Relaxed crystal structures

Li2GeN2 (P21/c), relaxed in r2SCAN:
{"group": "P2_1/c", "cell": {"a": 5.515, "b": 6.605, "c": 5.503, "beta": 91.96}, "sites": [["Li", "4e", 0.054, 0.1619, 0.2295], ["Li", "4e", 0.3155, 0.0981, 0.9076], ["Ge", "4e", 0.35, 0.638, 0.9257], ["N", "4e", 0.2301, 0.6484, 0.6051], ["N", "4e", 0.3018, 0.1219, 0.551]]}

Li2SnN2 (P-3m1), relaxed in r2SCAN:
{"group": "P-3m1", "cell": {"a": 3.257, "c": 5.437}, "sites": [["Li", "2d", "1/3", "2/3", 0.3793], ["Sn", "1a", 0, 0, 0], ["N", "2d", "1/3", "2/3", 0.7742]]}

Li2SnN2 (I-42d), relaxed in r2SCAN:
{"group": "I-42d", "cell": {"a": 5.654, "c": 7.377}, "sites": [["Li", "8d", 0.4312, 0.25, 0.125], ["Sn", "4a", 0, 0, 0], ["N", "8d", 0.7847, 0.25, 0.125]]}

Li2GeN2 (I-42d), relaxed in r2SCAN:
{"group": "I-42d", "cell": {"a": 5.201, "c": 7.369}, "sites": [["Li", "8d", 0.4304, 0.25, 0.125], ["Ge", "4a", 0, 0, 0], ["N", "8d", 0.8101, 0.25, 0.125]]}
